Relaxed surfaces of NaGeAc3Te3 (Pm-3m)

Miller indices refer to the conventional cell with roughly a = 6.5 Å. A slab's termination, or an adsorbate's site, needn't be the most stable one. Unless it was free, the lattice is the bulk crystal's, which may come from another functional.

A (100) slab (6 Ac, 2 Ge, 2 Na and 6 Te atoms), relaxed in r2SCAN+rVV10 with the first 8 atoms held:
16
Lattice="6.6154 0 0 0 6.6154 0 0 0 25.7232" pbc="T T F"
Na 0 0 11.208
Te 3.308 0 11.208
Te 0 3.308 11.208
Ac 3.308 3.308 11.208
Te 0 0 14.515
Ac 3.308 0 14.515
Ac 0 3.308 14.515
Ge 3.308 3.308 14.515
Te 0 0 7.566
Ac 3.308 0 7.967
Ac 0 3.308 7.967
Ge 3.308 3.308 8.056
Ac 3.308 3.308 17.608
Na 0 0 17.761
Te 3.308 0 17.862
Te 0 3.308 17.862

A (110) slab (9 Ac, 3 Ge, 3 Na and 9 Te atoms), relaxed in r2SCAN+rVV10:
24
Lattice="6.6154 0 0 0 9.3557 0 0 0 29.8335" pbc="T T F"
Te 0 7.171 7.742
Ac 3.308 7.156 8.225
Te 3.308 4.621 10.125
Na 0 4.929 10.199
Ac 0 9.236 10.319
Ge 3.308 9.171 10.43
Te 0 2.403 12.422
Ac 3.308 2.3 12.518
Ac 3.308 6.906 12.631
Te 0 7.019 12.668
Na 0 0.062 14.917
Ge 3.308 4.52 14.917
Ac 0 4.595 14.917
Te 3.308 9.343 14.917
Ac 3.308 6.906 17.203
Te 0 7.019 17.165
Ac 3.308 2.3 17.315
Te 0 2.403 17.411
Ge 3.308 9.171 19.404
Ac 0 9.236 19.515
Na 0 4.929 19.634
Te 3.308 4.621 19.709
Ac 3.308 7.156 21.609
Te 0 7.171 22.092

A (310) slab (15 Ac, 5 Ge, 5 Na and 15 Te atoms), relaxed in r2SCAN+rVV10 with the first 20 atoms held:
40
Lattice="6.6154 0 0 0 20.9199 0 0 0 28.3519" pbc="T T F"
Na 0 8.368 12.084
Te 3.308 8.368 12.084
Ac 0 18.828 12.084
Ge 3.308 18.828 12.084
Te 0 5.23 13.13
Ac 3.308 5.23 13.13
Te 0 15.69 13.13
Ac 3.308 15.69 13.13
Na 0 2.092 14.176
Te 3.308 2.092 14.176
Ac 0 12.552 14.176
Ge 3.308 12.552 14.176
Te 0 9.414 15.222
Ac 3.308 9.414 15.222
Te 0 19.874 15.222
Ac 3.308 19.874 15.222
Ac 0 6.276 16.268
Ge 3.308 6.276 16.268
Na 0 16.736 16.268
Te 3.308 16.736 16.268
Te 3.308 20.823 7.906
Na 0 20.695 8.188
Te 0 17.612 8.961
Ac 3.308 17.808 9.106
Te 3.308 14.588 9.98
Na 0 14.594 10.07
Ac 3.308 0.781 10.983
Te 0 11.451 11.011
Te 0 1.118 11.114
Ac 3.308 11.579 11.246
Ac 3.308 3.168 17.267
Ac 3.308 13.726 17.332
Te 0 13.494 17.403
Te 0 3.327 17.759
Ac 0 0.082 18.249
Ge 3.308 0.068 18.151
Ac 3.308 17.946 19.307
Te 0 18.056 19.724
Ge 3.308 14.969 20.143
Ac 0 14.898 20.287

A (210) slab (12 Ac, 4 Ge, 4 Na and 12 Te atoms), relaxed in r2SCAN+rVV10 with the first 16 atoms held:
32
Lattice="6.6154 0 0 0 14.7926 0 0 0 29.1133" pbc="T T F"
Te 0 4.438 12.338
Ac 3.308 4.438 12.338
Na 0 11.834 12.338
Te 3.308 11.834 12.338
Ac 0 1.479 13.817
Ge 3.308 1.479 13.817
Te 0 8.876 13.817
Ac 3.308 8.876 13.817
Na 0 5.917 15.296
Te 3.308 5.917 15.296
Te 0 13.313 15.296
Ac 3.308 13.313 15.296
Te 0 2.959 16.776
Ac 3.308 2.959 16.776
Ac 0 10.355 16.776
Ge 3.308 10.355 16.776
Ac 0 13.134 8.093
Ge 3.308 13.08 8.253
Te 0 10.087 9.09
Ac 3.308 10.246 9.48
Te 0 0.112 10.757
Ac 3.308 14.682 10.888
Ac 0 7.381 10.967
Ge 3.308 7.378 11.046
Na 0 0.016 18.168
Te 0 7.321 18.196
Te 3.308 0.073 18.275
Ac 3.308 7.666 18.268
Ac 3.308 11.786 19.582
Te 0 12 19.696
Na 0 9.055 20.9
Te 3.308 8.975 21.19
